Relaxed surfaces of BaAs8La9SeS (Cm)

Miller indices refer to the conventional cell with roughly a = 22.7 Å, b = 4.4 Å, c = 12.4 Å, beta = 105.8°. A slab's termination, or an adsorbate's site, needn't be the most stable one. Unless it was free, the lattice is the bulk crystal's, which may come from another functional.

A (010) slab with As10Ba2La20S4 beyond the crystal's formula (As34Ba5La47S7Se3), relaxed in r2SCAN+rVV10:
96
Lattice="12.398 0 0 6.1914 21.8759 0 0 0 28.8815" pbc="T T F"
S 15.036 13.494 8.064
La 12.39 13.156 8.229
Ba 3.247 11.061 9.849
As 12.325 10.94 10.032
As 12.302 15.296 10.15
As 12.411 19.744 10.141
As 6.214 6.451 10.169
As 6.396 11.055 10.229
La 15.273 15.237 10.212
La 2.804 2.211 10.306
La 9.578 2.22 10.323
S 12.39 2.331 10.264
La 3.36 6.392 10.252
La 9.104 6.539 10.296
La 9.271 11.019 10.302
La 9.342 15.252 10.312
La 9.559 19.659 10.262
La 15.261 19.673 10.282
Se 3.109 8.625 12.123
As 9.244 0.013 12.191
As 9.333 4.367 12.239
As 9.325 8.72 12.206
La 6.246 8.785 12.237
S 15.498 13.246 12.214
As 9.279 17.511 12.214
As 15.527 17.514 12.216
As 9.366 21.87 12.178
As 3.102 4.326 12.261
La 12.368 8.794 12.277
La 6.206 13.062 12.346
La 12.377 13.102 12.349
As 9.291 13.154 12.316
La 6.189 17.412 12.323
La 12.394 17.495 12.314
Ba 6.201 21.851 12.31
La 6.225 4.405 12.389
La 12.41 4.361 12.399
La 12.4 21.841 12.356
La 3.134 2.174 14.441
As 6.21 2.168 14.441
La 9.283 2.197 14.441
S 12.404 2.299 14.441
La 3.09 6.488 14.441
As 6.2 6.589 14.441
La 9.337 6.554 14.441
As 12.435 6.616 14.441
As 6.268 10.944 14.441
La 9.31 10.923 14.441
As 12.341 10.852 14.441
Ba 15.501 10.971 14.441
As 6.172 15.348 14.441
La 9.315 15.343 14.441
As 12.42 15.294 14.441
La 15.478 15.349 14.441
Se 6.205 19.47 14.441
La 9.361 19.664 14.441
As 12.405 19.716 14.441
La 15.447 19.665 14.441
La 6.225 4.405 16.493
La 12.41 4.361 16.482
La 6.206 13.062 16.535
La 12.377 13.102 16.532
La 12.4 21.841 16.526
As 3.102 4.326 16.621
As 9.333 4.367 16.642
La 6.246 8.785 16.645
La 12.368 8.794 16.605
As 9.291 13.154 16.566
La 6.189 17.412 16.559
La 12.394 17.495 16.567
Ba 6.201 21.851 16.571
As 9.244 0.013 16.691
As 9.325 8.72 16.676
S 15.498 13.246 16.667
As 9.279 17.511 16.667
As 15.527 17.514 16.666
As 9.366 21.87 16.704
Se 3.109 8.625 16.758
La 2.804 2.211 18.576
La 9.578 2.22 18.558
S 12.39 2.331 18.617
La 3.36 6.392 18.63
La 9.104 6.539 18.585
La 9.271 11.019 18.58
La 9.342 15.252 18.57
La 9.559 19.659 18.62
La 15.261 19.673 18.599
As 6.214 6.451 18.712
As 6.396 11.055 18.653
La 15.273 15.237 18.67
As 12.302 15.296 18.732
As 12.411 19.744 18.741
As 12.325 10.94 18.85
Ba 3.247 11.061 19.032
La 12.39 13.156 20.653
S 15.036 13.494 20.818

A (010) slab with As4La2S4 beyond the crystal's formula (As44Ba5La47S9Se5), relaxed in r2SCAN+rVV10:
110
Lattice="12.398 0 0 6.1914 21.8759 0 0 0 33.242" pbc="T T F"
S 5.364 13.505 9.472
As 6.163 15.452 10.188
S 12.349 2.503 10.278
La 15.53 15.242 10.31
As 12.667 15.278 10.275
Ba 12.344 0.071 11.774
La 12.347 4.217 12.162
Se 3.029 8.659 12.194
La 6.219 13.216 12.192
La 12.234 13.276 12.25
La 12.29 17.373 12.223
As 9.241 8.722 12.311
La 6.207 17.337 12.309
As 15.516 17.442 12.294
As 3.202 4.347 12.368
La 6.157 4.315 12.425
As 9.13 4.374 12.392
La 6.237 8.731 12.41
La 12.263 8.741 12.437
As 9.233 13.127 12.393
S 15.417 13.343 12.407
As 9.228 17.481 12.405
As 9.424 21.856 12.418
La 12.336 21.858 12.435
As 15.236 21.87 12.394
La 3.029 6.495 14.333
La 15.423 19.681 14.343
La 3.033 2.174 14.386
La 9.272 2.152 14.392
S 12.352 2.351 14.408
La 9.263 6.527 14.402
As 6.14 6.59 14.402
As 12.357 6.618 14.411
As 6.207 10.878 14.381
La 9.243 10.935 14.388
As 12.278 10.898 14.4
Ba 15.438 11.003 14.354
La 9.24 15.298 14.439
Se 6.137 19.574 14.381
As 12.353 19.642 14.407
La 9.263 19.688 14.392
As 6.152 2.195 14.461
As 6.125 15.264 14.476
As 12.345 15.294 14.471
La 15.425 15.368 14.455
Ba 12.35 0.047 16.621
La 6.145 4.333 16.621
As 3.017 4.387 16.621
As 9.276 4.37 16.621
La 12.353 4.376 16.621
Se 3.071 8.628 16.621
La 6.192 8.737 16.621
As 9.232 8.732 16.621
La 12.299 8.75 16.621
La 6.166 13.108 16.621
As 9.235 13.089 16.621
La 12.309 13.138 16.621
S 15.445 13.271 16.621
La 6.141 17.458 16.621
As 9.223 17.512 16.621
La 12.335 17.524 16.621
As 15.444 17.533 16.621
La 12.365 21.826 16.621
As 9.336 21.862 16.621
As 15.371 21.867 16.621
As 6.152 2.195 18.781
La 9.272 2.152 18.85
S 12.352 2.351 18.834
La 9.263 6.527 18.84
As 6.14 6.59 18.84
As 12.357 6.618 18.83
As 12.278 10.898 18.842
As 6.125 15.264 18.766
La 9.24 15.298 18.803
As 12.345 15.294 18.771
La 15.425 15.368 18.787
As 12.353 19.642 18.835
La 9.263 19.688 18.85
La 3.033 2.174 18.856
La 3.029 6.495 18.909
As 6.207 10.878 18.861
La 9.243 10.935 18.854
Ba 15.438 11.003 18.888
Se 6.137 19.574 18.861
La 15.423 19.681 18.899
La 6.157 4.315 20.817
As 9.13 4.374 20.85
La 6.237 8.731 20.832
La 12.263 8.741 20.805
As 9.233 13.127 20.849
S 15.417 13.343 20.835
As 9.228 17.481 20.837
As 9.424 21.856 20.823
La 12.336 21.858 20.807
As 15.236 21.87 20.848
As 3.202 4.347 20.874
As 9.241 8.722 20.931
La 6.207 17.337 20.933
As 15.516 17.442 20.948
Se 3.029 8.659 21.048
La 12.234 13.276 20.992
La 12.29 17.373 21.019
La 12.347 4.217 21.08
La 6.219 13.216 21.05
Ba 12.344 0.071 21.468
La 15.53 15.242 22.932
S 12.349 2.503 22.964
As 12.667 15.278 22.967
As 6.163 15.452 23.054
S 5.364 13.505 23.77
